Relaxed structures: amorphous Sn33Zn30Zr23Hf14 oxide

A learned potential made each cell by melting and quenching, and DFT then relaxed it at 0 K.

A cell of the glass, with its volume free (Hf5O63Sn12Zn11Zr9), relaxed in r2SCAN+rVV10:
100
Lattice="10.81 0 0 0 10.81 0 0 0 10.81" pbc="T T T"
Sn 7.96 0.094 0.022
O 8.561 2.057 0.105
Zr 3.445 4.736 0.107
O 1.525 8.669 0.429
Zn 5.778 2.403 0.551
O 7.924 5.518 0.563
O 9.768 10.063 0.667
Sn 8.939 3.858 0.904
O 3.554 10.55 0.972
O 1.311 1.014 1.376
O 2.109 5.59 1.47
O 6.195 7.453 1.507
Zr 4.949 9.119 1.519
O 2.924 3.14 1.61
O 6.946 10.184 1.564
O 10.475 7.126 1.696
O 4.616 5.029 1.908
Sn 6.497 5.535 1.973
Sn 3.261 1.278 2.226
O 7.194 3.578 2.207
Sn 1.655 7.485 2.151
O 5.299 1.633 2.276
O 10.289 4.008 2.28
O 3.603 7.851 2.399
Zn 10.427 10.29 2.459
Zn 0.688 2.545 2.583
O 1.144 9.222 3.066
Zr 2.973 4.716 3.221
Zn 10.387 5.678 3.273
O 8.967 9.199 3.334
O 5.367 9.379 3.557
Hf 7.226 10.216 3.614
O 0.202 0.943 3.708
O 8.112 1.295 3.693
Sn 6.398 2.501 3.839
O 6.397 6.151 3.826
O 1.466 6.265 3.83
Zn 4.84 7.425 3.878
O 1.765 3.386 4.012
O 2.966 0.694 4.115
O 4.72 3.488 4.47
O 3.712 5.819 4.832
O 9.423 6.214 4.849
Zr 1.463 10.118 4.829
O 5.879 0.751 4.926
Sn 9.607 1.393 5.03
O 9.929 3.355 5
Hf 9.239 8.267 5.11
O 7.17 3.779 5.275
O 7.31 9.159 5.305
Zn 3.972 1.843 5.428
O 3.111 9.001 5.365
Hf 5.69 5.301 5.537
O 10.044 10.222 5.48
O 0.572 8.19 5.563
Zn 0.98 3.681 5.755
Zr 2.199 7.064 5.754
Zr 5.128 9.655 5.842
O 5.212 7.512 5.867
Zr 8.843 4.58 6.274
O 7.377 6.076 6.509
O 2.604 2.802 6.642
O 1.2 0.074 6.792
O 1.431 5.384 6.785
O 9.326 1.285 6.98
O 4.093 0.499 7.085
O 9.098 8.607 7.18
O 4.931 4.861 7.367
O 10.539 3.502 7.497
Zn 3.117 4.517 7.57
O 2.986 7.294 7.669
Sn 10.174 10.298 7.691
O 9.552 5.865 7.844
Zn 4.941 7.252 7.83
O 5.647 9.296 7.756
Sn 2.282 1.321 7.888
O 7.883 3.575 8.081
Sn 8.092 7.175 8.07
Sn 0.381 5.011 8.692
Zr 9.31 2.346 8.8
Zn 6.27 4.418 8.762
O 6.4 6.52 8.921
O 8.734 0.224 9.023
O 0.573 1.175 9.109
Zr 4.812 10.587 9.117
O 0.332 9.338 9.209
O 2.945 9.655 9.246
O 2.195 4.302 9.288
Sn 2.316 7.789 9.468
O 3.192 1.241 9.652
O 0.594 6.742 9.686
O 8.448 8.053 9.884
O 10.094 3.923 10.045
O 6.202 0.93 10.116
O 5.256 3.901 10.32
O 3.714 6.622 10.25
O 5.435 9.114 10.346
Zn 6.617 7.545 10.506
Hf 1.63 10.764 10.504
Hf 10.221 8.153 10.789

A cell of the glass, with its volume free (Hf5O61Sn12Zn11Zr8), relaxed in r2SCAN+rVV10:
97
Lattice="10.7158 0 0 0 10.7158 0 0 0 10.7158" pbc="T T T"
Sn 10.223 0.654 0.015
O 6.655 9.419 0.289
O 4.512 7.247 0.438
O 8.448 1.721 0.538
O 0.318 2.643 0.61
Zn 2.167 1.769 0.766
O 9.315 4.554 0.808
O 9.043 9.903 0.882
O 5.409 0.865 0.985
Zr 2.903 5.754 1.021
Zn 8.401 6.38 0.969
Zn 1.701 9.048 0.957
O 1.097 0.149 1.055
Zr 4.796 9.162 1.102
O 4.039 4.222 1.268
Sn 7.34 0.348 1.487
O 6.741 3.426 1.767
Sn 4.969 2.65 2.119
O 1.385 4.842 2.223
O 3.096 9.501 2.339
Zr 10.359 3.711 2.4
O 0.56 7.898 2.446
O 3.16 1.757 2.464
O 8.232 7.195 2.674
Zr 9.527 8.82 2.839
O 3.058 6.637 2.919
O 5.57 8.966 2.974
O 8.177 10.444 3.226
O 6.137 1.415 3.42
O 0.735 2.228 3.406
O 8.94 2.708 3.529
O 10.057 5.344 3.637
Hf 1.158 6.36 3.632
O 0.181 10.303 3.702
Zn 4.161 7.992 3.853
Zr 2.195 10.363 3.867
Sn 2.544 2.91 4.05
O 4.457 3.561 3.985
Zn 6.464 10.193 4.216
O 6.974 4.698 4.53
Hf 10 1.231 4.618
Sn 7.177 2.685 4.584
Hf 8.411 6.254 4.569
Zn 5.074 5.19 4.686
O 9.561 8.03 4.683
O 1.826 4.539 4.872
O 2.847 1.201 5.092
O 2.762 8.892 5.096
O 4.517 6.795 5.443
O 8.223 1.223 5.531
O 1.063 6.749 5.663
O 0.086 2.629 5.975
O 5.987 9.905 5.968
O 7.5 7.063 6.113
O 9.373 5.299 6.2
O 10.588 10.698 6.224
Zn 10.228 8.833 6.276
O 6.199 2.407 6.377
Hf 0.606 4.746 6.523
Sn 2.856 7.213 6.575
Zn 3.944 1.282 6.707
Zn 6.041 8.156 6.702
Zn 7 0.494 7.01
O 3.884 3.159 7.298
Sn 0.496 1.35 7.518
O 2.388 5.466 7.471
O 2.267 0.569 7.795
Sn 5.739 3.651 7.845
O 6.529 5.409 7.815
O 9.503 8.026 7.817
Zr 8.494 6.191 7.869
O 4.356 7.945 7.922
O 1.776 8.418 7.864
O 4.841 0.254 8.136
O 1.04 3.355 8.111
O 10.614 5.725 8.425
Sn 3.302 9.684 8.461
O 7.92 10.637 8.534
O 7.035 7.735 8.686
Sn 2.847 3.917 8.868
O 8.664 4.155 9.024
O 10.106 1.75 9.079
O 4.482 4.953 9.259
Hf 0.373 7.636 9.275
O 6.25 2.657 9.471
Zr 5.585 6.576 9.523
Zr 8.339 9.112 9.557
O 10.533 9.631 9.553
Zn 4.856 1.243 9.817
Sn 10.548 3.982 9.769
O 3.213 2.276 9.987
O 9.32 7.235 10.237
O 1.679 4.767 10.285
O 3.443 9.837 10.401
Sn 7.546 3.626 10.698
O 6.912 5.613 10.653
O 1.731 7.395 10.711

A cell of the glass, with its volume free (Hf5O61Sn12Zn11Zr8), relaxed in r2SCAN+rVV10:
97
Lattice="10.6181 0 0 0 10.6181 0 0 0 10.6181" pbc="T T T"
O 3.021 0.388 0.108
O 0.256 2.296 0.122
O 6.393 4.811 0.27
Zn 2.761 4.988 0.34
O 9.039 4.831 0.4
O 6.939 10.385 0.371
Hf 0.778 0.368 0.524
O 1.503 8.915 0.608
Hf 4.874 10.6 0.805
Zn 3.151 2.323 1.083
Sn 7.783 6.232 1.205
O 3.59 6.519 1.233
Sn 9.21 2.535 1.324
Zn 0.29 5.087 1.288
Sn 8.451 9.678 1.523
Zn 5.953 3.512 1.643
O 9.026 7.785 1.596
O 6.01 7.075 1.716
O 5.011 1.781 1.81
O 9.694 0.622 1.936
O 2.225 3.928 1.936
O 1.767 1.231 2.16
Sn 2.324 8.012 2.2
O 0.824 6.597 2.428
O 3.817 9.758 2.443
O 7.605 2.746 2.555
O 10.195 3.637 2.682
O 7.068 10.045 2.975
O 8.351 5.679 3.072
Zn 6.459 1.238 3.231
O 5.032 4.39 3.168
Zr 5.029 6.372 3.297
Sn 1.331 2.898 3.41
Sn 2.624 0.24 3.741
Zr 9.896 6.979 3.72
O 1.471 9.177 3.687
O 3.292 7.208 3.769
Zn 8.446 3.89 3.992
O 9.19 8.73 4.009
O 3.208 2.212 4.119
O 0.71 1.318 4.518
O 6.364 7.104 4.559
Zn 2.3 5.858 4.681
O 5.898 1.856 4.919
O 1.299 4.264 4.854
Hf 7.539 9.452 4.923
Zr 4.654 3.359 5
O 0.799 7.045 5.204
O 6.752 4.209 5.371
O 9.333 5.648 5.432
O 5.618 9.72 5.368
O 8.266 0.582 5.483
O 4.064 5.31 5.636
O 9.276 3.042 5.694
O 2.799 10.449 5.673
Sn 7.398 6.015 5.853
Zr 1.61 8.722 5.883
Sn 10.105 1.227 6.123
Zn 7.337 2.344 6.155
O 7.915 7.969 6.362
Zr 0.092 4.448 6.492
O 3.385 7.906 6.521
O 0.056 9.93 6.467
Zn 2.618 1.281 7.011
O 4.021 2.69 6.983
Sn 4.927 9.222 7.066
O 0.943 2.408 7.217
O 1.676 5.45 7.417
Hf 3.616 6.109 7.475
O 7.537 5.716 7.852
O 5.456 7.437 7.947
O 9.127 0.77 8.003
O 6.875 2.752 8.105
O 1.29 8.387 8.107
O 3.672 10.337 8.089
O 6.757 9.729 8.16
O 9.783 4.162 8.335
Sn 7.52 7.79 8.319
Sn 10.224 9.657 8.451
O 9.489 7.806 8.701
Sn 4.764 2.991 8.792
O 4.786 5.034 8.779
Zn 0.747 6.652 8.89
O 1.171 0.072 9.164
Zr 7.415 0.789 9.234
Zn 0.898 3.339 9.211
Zr 8.013 4.233 9.217
O 3.171 7.116 9.268
Hf 2.719 9.207 9.483
O 5.423 1.336 9.709
O 3.11 3.249 9.949
O 1.037 5.219 10.119
O 7.087 7.247 10.151
O 8.085 2.415 10.329
Zr 5.023 6.82 10.315
O 9.496 10.142 10.344
O 4.582 8.839 10.428

A cell of the glass, with its volume free (Hf5O63Sn12Zn11Zr9), relaxed in r2SCAN+rVV10:
100
Lattice="10.7431 0 0 0 10.7431 0 0 0 10.7431" pbc="T T T"
O 1.632 3.808 0.044
O 8.874 3.26 0.327
Sn 5.335 1.446 0.478
O 3.979 5.167 0.525
O 9.565 6.512 0.578
O 2.107 6.85 0.793
O 7.561 8.4 0.814
Zr 2.087 1.515 0.851
Zn 4.018 7.28 1.028
O 6.404 10.553 1.146
Zn 5.634 4.63 1.303
O 10.31 9.332 1.271
Sn 0.372 7.475 1.394
O 6.29 2.861 1.551
O 3.846 0.547 1.723
Hf 2.356 4.88 1.801
Hf 7.804 6.597 1.768
Zr 8.376 9.907 2.14
O 9.008 1.114 2.253
Zr 8.281 3.014 2.305
O 0.562 5.506 2.434
O 2.634 2.986 2.459
O 5.938 6.237 2.483
O 1.274 0.844 2.705
O 3.835 8.332 2.676
O 8.578 5.038 2.784
Hf 5.065 10.076 3.046
O 8.556 7.964 3.07
O 0.636 7.923 3.341
O 3.418 5.614 3.353
O 10.122 3.057 3.52
O 7.044 10.443 3.651
O 4.989 1.254 3.807
Hf 2.95 1.508 3.839
O 9.696 10.069 3.837
Zr 10.441 1.139 3.984
O 7.407 2.927 4.141
Zr 10.289 4.971 4.101
Sn 2.314 8.511 4.116
Zr 5.067 6.698 4.348
O 3.258 10.237 4.354
O 5.574 8.665 4.501
Sn 9.746 8.384 4.787
Sn 6.693 1.289 4.917
Zn 2.998 4.674 5.033
O 9.481 6.507 5.107
O 1.247 1.265 5.307
O 3.283 2.784 5.354
O 1.166 4.965 5.446
O 3.363 7.61 5.506
O 6.787 6.845 5.596
O 0.83 8.808 5.7
O 8.71 1.091 5.797
O 4.587 5.38 5.879
O 9.521 4.277 6.135
O 5.634 10.703 6.105
Zn 8.107 5.726 6.345
Zr 6.64 8.786 6.329
O 8.73 9.119 6.436
Zn 8.309 2.923 6.586
Zn 3.777 9.387 6.559
O 6.311 2.416 6.658
Sn 2.267 1.991 6.918
Zn 5.425 4.187 7.127
Sn 0.38 4.819 7.335
O 3.338 0.373 7.4
Zn 3.683 6.653 7.44
O 10.395 6.821 7.532
O 5.201 8.264 7.545
Hf 8.882 0.244 7.744
Sn 0.788 8.505 7.685
O 7.266 4.712 7.845
Zr 5.273 1.086 7.906
O 0.865 2.916 7.939
O 3.845 2.874 7.982
O 2.692 8.402 8.112
O 0.095 10.38 8.11
O 6.984 10.383 8.075
O 2.119 5.399 8.217
O 8.768 2.151 8.389
O 4.692 5.375 8.652
O 7.619 7.629 8.883
O 9.791 4.804 9.028
Sn 9.371 6.785 9.342
Zn 6.013 6.503 9.408
O 6.226 2.299 9.521
Sn 7.763 3.652 9.492
Sn 3.245 4.196 9.489
O 0.115 8.197 9.652
Zn 3.466 9.343 9.703
O 4.997 10.72 9.692
O 8.739 10.307 9.834
Zr 6.717 9.379 9.971
Zn 10.611 3.224 10.067
Sn 10.741 10.233 10.257
O 5.03 8.099 10.355
O 3.69 2.411 10.593
O 2.03 10.303 10.58
O 0.293 1.426 10.666
O 7.066 5.374 10.73

A cell of the glass, with its volume free (Hf6O63Sn12Zn11Zr8), relaxed in r2SCAN+rVV10:
100
Lattice="10.8279 0 0 0 10.8279 0 0 0 10.8279" pbc="T T T"
Hf 7.91 7.592 0.12
Zn 8.675 4.531 0.408
O 10.35 9.418 0.378
O 1.555 3.484 0.726
O 9.275 6.316 0.709
O 2.891 0.907 0.81
Sn 3.93 8.401 0.876
Zn 6.511 10.526 0.948
O 6.399 6.495 1.212
Hf 1.137 10.768 1.19
O 8.556 0.237 1.445
O 6.393 1.776 1.417
Zr 3.364 2.849 1.496
O 4.705 4.453 1.467
O 7.746 8.605 1.806
O 2.315 9.165 1.837
O 9.434 3.562 1.867
O 5.132 9.645 1.897
Zn 8.322 2.051 1.977
O 0.649 5.686 2.433
O 3.966 7.026 2.428
O 1.053 1.707 2.635
Hf 0.415 3.667 2.65
Zn 9.644 6.26 2.574
Sn 9.202 9.531 2.714
Zr 5.721 5.696 3.039
O 0.167 10.293 3.038
O 2.486 4.15 3.225
Zn 5.913 2.015 3.35
O 3.929 2.063 3.286
Sn 2.394 6.19 3.269
O 7.973 5.571 3.713
O 9.666 7.809 3.677
Zn 5.847 9.469 3.658
O 7.907 2 3.839
Zn 2.618 9.12 3.794
O 5.694 3.901 4.042
O 6.07 7.514 4.04
O 7.886 9.675 4.298
Sn 0.734 0.9 4.495
O 1.762 7.549 4.501
Zn 8.449 3.806 4.579
O 10.51 3.764 4.577
O 4.064 5.73 4.614
O 5.816 0.437 4.682
Hf 7.962 7.424 4.722
Hf 3.784 3.547 4.772
O 2.339 10.652 4.94
O 4.324 9.079 5.105
O 1.768 2.389 5.316
O 9.917 0.342 5.514
Zr 7.815 0.733 5.514
Sn 4.134 0.212 5.797
Hf 4.791 7.279 5.974
O 6.647 6.275 6.142
O 4.402 2.18 6.221
O 8.1 2.697 6.252
Zn 1.451 7.314 6.392
Zr 0.851 3.814 6.487
O 8.712 8.023 6.472
O 2.928 4.211 6.582
Zn 9.89 9.591 6.728
O 0.215 5.764 6.762
O 3.258 7.078 7.15
O 7.226 0.041 7.267
O 0.739 8.825 7.286
O 5.989 8.309 7.423
O 10.462 2.797 7.719
O 4.269 10.714 7.75
Sn 7.578 6.974 7.8
O 8.538 5.179 7.917
Sn 4.069 3.206 8.037
Zr 8.331 3.194 8.122
O 6.135 2.872 8.309
O 2.443 1.973 8.614
Sn 6.019 9.908 8.595
O 9.93 10.343 8.592
O 1.426 4.561 8.734
Zr 10.49 5.764 8.754
O 4.397 4.987 8.85
Zn 2.831 6.288 8.889
O 9.201 7.489 9.131
Sn 0.366 8.893 9.262
O 1.043 7.058 9.54
O 6.61 6.81 9.555
Zr 3.452 0.412 9.709
Zr 0.792 2.886 9.717
O 8.18 1.811 9.768
O 9.909 4.059 9.814
O 4.375 9.292 9.938
O 5.614 0.507 9.998
O 7.512 9.57 10.074
O 1.799 10.087 10.052
Sn 9.148 0.117 10.29
Sn 6.238 2.37 10.312
O 4.212 2.627 10.306
O 6.945 4.22 10.513
Sn 5.321 5.512 10.578
O 3.709 6.734 10.63
O 0.003 1.243 10.768

A cell of the glass, with its volume free (Hf5O63Sn12Zn11Zr9), relaxed in r2SCAN+rVV10:
100
Lattice="10.8573 0 0 0 10.8573 0 0 0 10.8573" pbc="T T T"
Zr 9.268 7.844 0.034
Zr 2.39 7.486 0.15
O 6.016 2.95 0.31
O 4.566 6.92 0.302
Zn 0.387 10.777 0.332
Sn 5.48 1.083 0.511
O 3.641 4.059 0.622
O 0.448 7.55 0.856
O 0.497 3.954 1.034
O 5 10.105 0.973
Zn 5.924 8.478 1.07
Hf 2.272 2.808 1.302
O 8.812 3.178 1.278
O 9.528 9.472 1.335
Zn 8.564 0.487 1.356
O 9.088 6.357 1.493
Sn 4.38 5.521 1.745
O 6.361 5.335 1.801
O 3.819 1.436 1.896
O 2.338 6.1 1.873
Zr 7.02 3.439 2.027
Sn 3.229 10.288 1.952
O 1.26 10.568 2.105
O 3.419 8.337 2.223
Zr 0.074 6.039 2.31
O 6.506 1.352 2.375
O 9.818 0.996 2.711
Zn 10.492 2.815 2.698
Zn 7.623 6.677 2.732
O 6.758 8.361 2.757
O 1.675 2.853 3.175
Zr 10.566 9.655 3.159
O 5.142 3.463 3.569
O 10.217 4.529 3.634
O 10.132 7.601 3.551
O 4.434 6.146 3.65
Sn 2.818 7.392 3.825
O 4.28 10.469 3.828
O 7.776 3.177 3.898
Zr 5.236 1.41 4.04
Zn 5.791 9.266 4.044
Zn 8.602 1.374 4.182
O 1.305 6.096 4.229
O 1.355 8.806 4.201
Zn 1.637 4.199 4.526
O 7.271 5.834 4.496
O 9.423 10.265 4.707
O 6.849 0.577 4.905
Sn 5.491 4.861 4.978
Zr 8.89 4.29 5.218
Zr 0.175 7.36 5.5
O 9.512 2.335 5.675
O 3.496 4.502 5.65
O 6.639 8.855 5.734
O 9.345 6.308 5.799
O 3.217 7.603 5.781
O 4.501 1.772 6.098
O 1.193 3.168 6.087
Hf 7.46 7.091 6.238
Hf 8.028 10.306 6.163
O 5.439 6.237 6.416
O 7.12 4.168 6.466
O 0.817 8.859 6.747
Zn 2.711 9.205 6.668
O 8.937 8.578 6.786
Sn 2.989 2.824 6.888
O 1.293 6.062 6.977
O 9.729 4.347 7.248
Sn 3.439 6.047 7.164
Zr 10.647 2.331 7.331
O 9.661 0.327 7.544
Zn 5.152 0.601 7.645
O 7 0.25 7.78
O 1.808 1.43 7.818
O 3.694 10.222 7.837
O 3.537 4.185 8.242
O 7.489 6.56 8.152
Sn 10.346 9.221 8.16
Hf 7.844 4.447 8.334
Sn 0.227 5.529 8.636
O 4.163 7.273 8.587
O 8.559 2.59 8.872
O 0.489 3.487 9.017
O 10.29 7.388 9.077
Sn 8.38 0.578 9.228
Hf 2.584 0.206 9.319
O 6.105 4.766 9.342
O 0.798 10.121 9.334
O 4.437 1.383 9.543
Sn 5.858 6.733 9.464
O 8.927 9.51 9.553
O 1.827 6.18 9.675
Zn 4.629 3.533 9.78
O 9.326 5.062 9.781
Sn 9.981 3.255 10.533
O 9.88 1.192 10.575
O 7.15 7.681 10.643
O 7.251 0.351 10.821
O 1.846 1.433 10.821
O 2.726 9.532 10.808
